Relaxed surfaces of VO (Pbcm)

Miller indices refer to the conventional cell with roughly a = 2.9 Å, b = 5.3 Å, c = 10.3 Å. A slab's termination, or an adsorbate's site, needn't be the most stable one. Unless it was free, the lattice is the bulk crystal's, which may come from another functional.

A (010) slab (48 O and 48 V atoms), relaxed in r2SCAN:
96
Lattice="5.7865 0 0 0 10.3105 0 0 0 31.2282" pbc="T T F"
O 0.817 7.733 7.579
O 3.71 7.733 7.579
V 2.272 6.491 8.328
V 5.165 6.491 8.328
V 2.272 8.975 8.328
V 5.165 8.975 8.328
O 0.809 5.208 9.147
O 3.702 5.208 9.147
O 0.809 10.257 9.147
O 3.702 10.257 9.147
V 2.265 1.267 9.921
V 5.159 1.267 9.921
V 2.265 3.888 9.921
V 5.159 3.888 9.921
O 2.07 7.733 10.005
O 4.964 7.733 10.005
V 0.613 6.42 10.849
V 3.507 6.42 10.849
V 0.613 9.046 10.849
V 3.507 9.046 10.849
O 0.803 2.578 10.87
O 3.696 2.578 10.87
O 2.073 0.041 11.704
O 4.966 0.041 11.704
O 2.073 5.114 11.704
O 4.966 5.114 11.704
O 0.813 7.733 12.532
O 3.706 7.733 12.532
V 0.626 1.309 12.605
V 3.519 1.309 12.605
V 0.626 3.847 12.605
V 3.519 3.847 12.605
V 2.272 6.427 13.406
V 5.166 6.427 13.406
V 2.272 9.039 13.406
V 5.166 9.039 13.406
O 2.083 2.578 13.534
O 4.976 2.578 13.534
O 0.818 0.014 14.309
O 3.711 0.014 14.309
O 0.818 5.142 14.309
O 3.711 5.142 14.309
O 2.083 7.733 15.09
O 4.976 7.733 15.09
V 2.271 1.287 15.229
V 5.164 1.287 15.229
V 2.271 3.868 15.229
V 5.164 3.868 15.229
V 0.622 6.442 15.999
V 3.516 6.442 15.999
V 0.622 9.024 15.999
V 3.516 9.024 15.999
O 0.81 2.578 16.138
O 3.703 2.578 16.138
O 2.075 5.169 16.919
O 4.968 5.169 16.919
O 2.075 10.297 16.919
O 4.968 10.297 16.919
O 0.81 7.733 17.694
O 3.703 7.733 17.694
V 0.621 1.271 17.822
V 3.514 1.271 17.822
V 0.621 3.884 17.822
V 3.514 3.884 17.822
V 2.267 6.464 18.623
V 5.161 6.464 18.623
V 2.267 9.002 18.623
V 5.161 9.002 18.623
O 2.08 2.578 18.696
O 4.973 2.578 18.696
O 0.82 5.196 19.524
O 3.713 5.196 19.524
O 0.82 10.27 19.524
O 3.713 10.27 19.524
V 2.28 1.265 20.379
V 5.173 1.265 20.379
V 2.28 3.89 20.379
V 5.173 3.89 20.379
O 2.091 7.733 20.358
O 4.984 7.733 20.358
O 0.823 2.578 21.224
O 3.716 2.578 21.224
V 0.628 6.422 21.307
V 3.521 6.422 21.307
V 0.628 9.043 21.307
V 3.521 9.043 21.307
O 2.084 0.053 22.082
O 4.977 0.053 22.082
O 2.084 5.102 22.082
O 4.977 5.102 22.082
V 0.621 1.335 22.9
V 3.515 1.335 22.9
V 0.621 3.82 22.9
V 3.515 3.82 22.9
O 2.077 2.578 23.649
O 4.97 2.578 23.649

A (013) slab (64 O and 64 V atoms), relaxed in r2SCAN:
128
Lattice="5.7865 0 0 0 18.7259 0 0 0 26.0359" pbc="T T F"
O 1.479 4.209 7.345
V 0.291 5.769 7.332
V 3.112 5.782 7.349
O 5.645 13.192 7.415
O 1.532 7.4 7.643
O 4.437 7.397 7.647
V 4.111 14.092 8.049
V 1.326 14.304 8
V 0.115 8.893 8.177
V 3.014 8.873 8.168
O 0.001 15.845 8.546
V 2.748 3.355 8.64
O 2.85 15.733 8.552
O 2.827 1.221 8.744
O 5.733 1.211 8.744
V 5.771 3.365 8.701
O 4.376 10.413 8.687
O 1.485 10.454 8.69
V 0.057 17.947 8.667
V 2.92 17.962 8.66
V 5.757 11.975 9.066
O 5.655 5.403 9.225
V 2.929 11.864 9.179
O 2.79 5.402 9.256
V 4.224 6.792 9.645
V 1.325 6.784 9.655
O 1.496 13.384 9.849
O 4.375 13.406 9.91
V 4.292 15.578 10.029
V 1.369 15.567 10.069
V 1.372 1.045 10.182
V 4.278 1.052 10.163
O 2.768 8.286 10.164
O 5.669 8.295 10.17
O 1.448 17.676 10.227
O 4.318 17.681 10.226
O 1.502 3.167 10.359
O 4.381 3.155 10.355
V 1.337 9.768 10.674
V 4.217 9.761 10.67
V 0.083 4.575 11.043
V 2.998 4.567 11.059
O 2.781 11.247 11.23
O 5.681 11.227 11.224
V 0.089 13.336 11.427
V 2.95 13.349 11.442
O 2.803 15.471 11.64
O 1.506 6.051 11.662
O 4.403 6.056 11.662
O 5.688 15.469 11.651
O 2.818 1.013 11.82
O 5.711 1.013 11.822
V 0.05 17.6 11.782
V 2.947 17.601 11.784
V 0.069 7.536 12.173
V 2.962 7.535 12.17
V 1.343 2.465 12.385
V 4.234 2.466 12.377
O 1.495 9.027 12.692
O 4.387 9.029 12.694
V 1.319 11.165 12.828
V 4.223 11.164 12.817
O 2.79 3.915 13.026
O 5.683 3.921 13.013
O 1.511 13.282 13.029
O 4.404 13.28 13.01
V 1.33 15.398 13.222
V 4.213 15.397 13.21
O 1.494 17.533 13.345
O 4.388 17.535 13.346
V 1.341 5.37 13.662
V 4.237 5.371 13.654
V 0.069 0.3 13.869
V 2.963 0.3 13.866
O 2.817 6.823 14.217
O 5.711 6.823 14.219
V 0.053 8.961 14.255
V 2.943 8.962 14.257
O 1.51 1.78 14.377
O 4.4 1.785 14.377
O 2.794 11.093 14.387
O 5.696 11.091 14.398
V 0.057 13.213 14.597
V 2.983 13.226 14.612
O 2.788 15.335 14.815
O 5.675 15.315 14.809
V 0.105 3.269 14.98
V 2.976 3.261 14.996
V 1.324 16.801 15.368
V 4.231 16.794 15.365
O 1.488 4.681 15.684
O 4.395 4.669 15.68
O 1.425 8.881 15.813
O 4.34 8.886 15.811
V 1.385 6.784 15.876
V 4.265 6.791 15.857
O 2.776 18.267 15.869
O 5.662 18.276 15.874
V 1.399 10.984 16.01
V 4.262 10.994 15.97
O 1.482 13.156 16.129
O 4.39 13.178 16.19
V 1.331 1.044 16.394
V 4.219 1.052 16.384
O 2.762 2.434 16.815
O 5.683 2.434 16.783
V 0.036 14.698 16.859
V 2.864 14.587 16.972
V 2.878 4.472 17.338
O 2.839 6.625 17.295
O 5.72 6.615 17.295
O 4.379 16.108 17.348
V 5.642 4.481 17.399
V 0.027 8.601 17.379
V 2.95 8.615 17.372
O 1.483 16.149 17.352
O 2.894 10.718 17.493
O 5.744 10.829 17.487
V 0.122 17.689 17.87
V 3.009 17.668 17.862
V 4.221 12.258 18.039
V 1.22 12.468 17.99
O 1.545 0.439 18.392
O 4.426 0.436 18.396
O 2.753 13.371 18.623
V 0.22 2.054 18.69
V 3.186 2.067 18.706
O 4.373 3.627 18.694

A (110) slab (80 O and 80 V atoms, net moment 3.8 μB), relaxed in r2SCAN:
160
Lattice="10.3105 0 0 0 11.9199 0 0 0 28.1278" pbc="T T F"
O 2.574 0.935 7.631
O 2.564 3.967 7.586
O 2.581 6.895 7.631
O 2.592 9.927 7.586
V 3.798 2.455 8.238
V 1.357 8.414 8.238
V 1.337 2.458 8.25
V 3.819 8.418 8.25
V 1.313 5.412 8.37
V 3.823 5.406 8.36
V 1.332 11.366 8.36
V 3.842 11.372 8.37
O 0.022 0.998 8.936
O 5.136 1.012 8.93
O 0.02 6.972 8.93
O 5.133 6.958 8.936
O 0.044 3.902 9.117
O 5.12 3.895 9.087
O 0.035 9.855 9.087
O 5.111 9.862 9.117
V 8.993 5.488 9.642
V 6.473 11.448 9.642
V 6.414 5.469 9.684
V 9.052 11.429 9.684
V 6.382 2.363 9.85
V 9.067 2.38 9.861
O 2.58 2.596 9.921
V 6.398 8.34 9.861
V 9.084 8.323 9.85
O 2.575 8.556 9.921
O 2.579 5.493 10.033
O 2.576 11.453 10.033
O 7.729 3.952 10.538
O 7.737 9.912 10.538
O 7.737 0.909 10.709
V 1.267 1.102 10.657
V 3.892 1.101 10.654
O 7.729 6.869 10.709
V 1.263 7.061 10.654
V 3.888 7.062 10.657
V 1.259 3.999 10.836
V 3.901 3.997 10.836
V 1.254 9.957 10.836
V 3.896 9.959 10.836
O 5.187 5.571 11.448
O 10.279 11.531 11.448
O 10.301 5.566 11.471
O 5.164 11.526 11.471
O 5.204 2.499 11.609
O 10.275 2.497 11.613
O 5.191 8.457 11.613
O 10.262 8.459 11.609
V 6.46 4.074 12.256
V 9.013 4.077 12.254
V 6.453 10.037 12.254
V 9.006 10.034 12.256
V 6.456 0.983 12.437
V 9.012 0.993 12.439
O 2.579 1.189 12.365
V 9.01 6.943 12.437
V 6.454 6.953 12.439
O 2.576 7.149 12.365
O 2.584 4.08 12.519
O 2.571 10.04 12.519
O 7.733 2.568 13.103
O 7.733 8.528 13.103
V 1.284 5.653 13.158
V 3.875 5.656 13.156
V 1.28 11.616 13.156
V 3.871 11.613 13.158
V 1.281 2.583 13.338
V 3.879 2.581 13.34
O 7.729 5.459 13.259
V 1.277 8.541 13.34
V 3.875 8.543 13.338
O 7.737 11.419 13.259
O 5.158 4.157 13.983
O 10.309 4.157 13.985
O 5.157 10.117 13.985
O 10.308 10.117 13.983
O 0.003 1.082 14.145
O 5.154 1.082 14.143
O 0.002 7.042 14.143
O 5.152 7.042 14.145
V 6.436 2.656 14.79
V 9.034 2.658 14.788
V 6.432 8.618 14.788
V 9.03 8.616 14.79
O 2.582 5.74 14.869
O 2.573 11.7 14.869
O 2.578 2.671 15.024
V 6.435 5.543 14.972
V 9.026 5.546 14.969
O 2.578 8.631 15.024
V 6.44 11.506 14.969
V 9.03 11.503 14.972
O 7.739 1.159 15.609
O 7.727 7.119 15.609
V 3.857 4.246 15.688
V 1.3 4.256 15.691
V 1.299 10.206 15.688
V 3.855 10.216 15.691
O 7.735 4.05 15.763
O 7.731 10.01 15.763
V 1.304 1.165 15.872
V 3.858 1.162 15.874
V 1.298 7.122 15.874
V 3.851 7.125 15.872
O 0.049 2.74 16.519
O 5.119 2.742 16.515
O 0.036 8.702 16.515
O 5.107 8.7 16.519
O 0.009 5.633 16.657
O 5.123 5.628 16.68
O 0.032 11.588 16.68
O 5.146 11.593 16.657
V 6.415 1.24 17.291
V 9.056 1.242 17.292
V 6.41 7.202 17.292
V 9.051 7.2 17.291
O 2.581 4.33 17.419
O 2.574 10.29 17.419
V 6.422 4.137 17.471
V 9.047 4.139 17.473
V 6.418 10.099 17.473
V 9.043 10.097 17.471
O 2.574 1.287 17.59
O 2.581 7.247 17.59
O 7.732 5.706 18.095
O 7.734 11.666 18.095
O 7.735 2.643 18.207
O 7.731 8.603 18.207
V 1.226 2.876 18.278
V 3.912 2.859 18.266
V 1.243 8.819 18.266
V 3.929 8.836 18.278
V 3.897 5.73 18.444
V 1.259 11.69 18.444
V 1.317 5.711 18.486
V 3.838 11.671 18.486
O 5.199 1.337 19.011
O 10.276 1.344 19.041
O 5.19 7.304 19.041
O 10.267 7.297 19.011
O 5.177 4.241 19.192
O 10.291 4.227 19.198
O 5.175 10.187 19.198
O 10.288 10.201 19.192
V 6.488 5.793 19.768
V 8.997 5.787 19.758
V 6.468 11.747 19.758
V 8.978 11.753 19.768
V 6.492 2.781 19.878
V 8.954 2.785 19.889
V 6.512 8.745 19.889
V 8.974 8.741 19.878
O 7.719 1.272 20.542
O 7.73 4.304 20.497
O 7.747 7.232 20.542
O 7.736 10.264 20.497

A (011) slab (48 O and 48 V atoms), relaxed in r2SCAN with the first 32 atoms held:
96
Lattice="5.7865 0 0 0 11.5524 0 0 0 28.0423" pbc="T T F"
V 0.62 6.704 11.93
V 3.513 6.704 11.93
V 2.274 9.351 12.393
V 5.167 9.351 12.393
O 0.814 4.785 12.862
O 3.707 4.785 12.862
V 2.274 3.222 13.09
V 5.167 3.222 13.09
O 0.82 1.663 13.324
O 3.713 1.663 13.324
O 2.074 7.44 13.324
O 4.967 7.44 13.324
V 2.274 0.105 13.558
V 5.167 0.105 13.558
O 0.814 10.094 13.787
O 3.707 10.094 13.787
V 2.274 5.528 14.256
V 5.167 5.528 14.256
V 0.62 8.176 14.718
V 3.513 8.176 14.718
O 2.079 3.61 15.187
O 4.972 3.61 15.187
V 0.62 2.047 15.415
V 3.513 2.047 15.415
O 2.074 0.488 15.649
O 4.967 0.488 15.649
O 0.82 6.264 15.649
O 3.713 6.264 15.649
V 0.62 10.482 15.883
V 3.513 10.482 15.883
O 2.079 8.919 16.112
O 4.972 8.919 16.112
V 0.408 8.961 7.259
V 3.3 8.96 7.259
V 2.28 11.517 7.736
V 5.173 11.517 7.737
O 0.803 7.202 8.261
O 3.697 7.201 8.261
V 2.25 5.645 8.45
V 5.143 5.645 8.45
O 0.776 4.074 8.653
O 3.669 4.075 8.653
V 2.202 2.541 8.848
V 5.095 2.541 8.848
O 2.143 9.774 8.789
O 5.036 9.774 8.79
O 3.648 0.95 9.126
O 0.755 0.95 9.126
V 2.263 7.877 9.643
V 5.157 7.877 9.643
V 0.65 10.547 10.079
V 3.544 10.547 10.079
O 2.075 5.937 10.537
O 4.968 5.936 10.537
V 0.628 4.383 10.748
V 3.521 4.383 10.748
O 2.081 2.821 10.953
O 4.975 2.821 10.953
O 0.82 8.625 11.026
O 3.713 8.625 11.026
V 0.625 1.277 11.221
V 3.518 1.277 11.221
O 2.096 11.281 11.473
O 4.99 11.281 11.473
V 0.631 4.352 16.613
V 3.524 4.352 16.613
V 2.266 6.985 17.041
V 5.159 6.985 17.041
O 0.774 2.459 17.58
O 3.667 2.459 17.58
V 2.26 0.89 17.728
V 5.153 0.889 17.728
O 2.097 5.086 17.999
O 4.99 5.086 17.999
O 0.821 10.873 17.961
O 3.714 10.873 17.961
V 2.276 9.336 18.185
V 5.17 9.336 18.185
O 0.809 7.782 18.374
O 3.702 7.782 18.374
V 2.147 3.082 19.125
V 5.04 3.082 19.125
V 0.654 5.82 19.417
V 3.548 5.82 19.417
O 2.063 1.157 19.753
O 4.957 1.157 19.753
O 0.701 3.891 20.017
O 3.594 3.892 20.017
V 0.593 11.299 19.99
V 3.486 11.299 19.989
O 2.056 9.716 20.27
O 4.949 9.716 20.27
V 0.594 8.235 20.353
V 3.487 8.235 20.353
O 2.073 6.862 20.537
O 4.967 6.862 20.537
